Relaxed crystal structures

NbSe2Cl2 (C2/m), relaxed in r2SCAN+rVV10:
{"group": "C2/m", "cell": {"a": 6.353, "b": 11.406, "c": 7.476, "beta": 120.32}, "sites": [["Nb", "4g", 0, 0.1295, 0], ["Se", "4i", 0.7768, 0, 0.1424], ["Se", "4i", 0.1919, 0, 0.3375], ["Cl", "8j", 0.9408, 0.2889, 0.2221]]}

NbS2Cl2 (C2/m), relaxed in r2SCAN+rVV10:
{"group": "C2/m", "cell": {"a": 6.258, "b": 11.107, "c": 7.343, "beta": 121.96}, "sites": [["Nb", "4g", 0, 0.129, 0], ["S", "4i", 0.7965, 0, 0.1413], ["S", "4i", 0.1747, 0, 0.326], ["Cl", "8j", 0.9545, 0.2925, 0.231]]}

TaSe2Cl2 (P-1), relaxed in r2SCAN+rVV10:
{"group": "P-1", "cell": {"a": 6.301, "b": 6.513, "c": 7.316, "alpha": 67.39, "beta": 111.47, "gamma": 118.93}, "sites": [["Ta", "2i", 0.1271, 0.2553, 0.0001], ["Se", "2i", 0.7294, 0.9555, 0.1445], ["Se", "2i", 0.087, 0.8981, 0.3325], ["Cl", "2i", 0.1569, 0.512, 0.2145], ["Cl", "2i", 0.5783, 0.3591, 0.2151]]}

La2CCl2 (P-3m1), relaxed in r2SCAN+rVV10:
{"group": "P-3m1", "cell": {"a": 4.007, "c": 9.346}, "sites": [["C", "1a", 0, 0, 0], ["La", "2d", "1/3", "2/3", 0.1569], ["Cl", "2d", "2/3", "1/3", 0.3466]]}

NbSe2Cl2 (P-1), relaxed in r2SCAN+rVV10:
{"group": "P-1", "cell": {"a": 6.35, "b": 6.534, "c": 13.128, "alpha": 83.01, "beta": 90.41, "gamma": 119.07}, "sites": [["Nb", "2i", 0.7968, 0.181, 0.248], ["Nb", "2i", 0.5394, 0.6647, 0.248], ["Se", "2i", 0.3517, 0.9, 0.3209], ["Se", "2i", 0.6403, 0.8701, 0.4157], ["Se", "2i", 0.9863, 0.9453, 0.1771], ["Se", "2i", 0.6999, 0.9749, 0.0806], ["Cl", "2i", 0.7543, 0.4688, 0.3575], ["Cl", "2i", 0.1725, 0.3107, 0.3581], ["Cl", "2i", 0.1635, 0.5353, 0.1384], ["Cl", "2i", 0.5849, 0.3786, 0.1383]]}
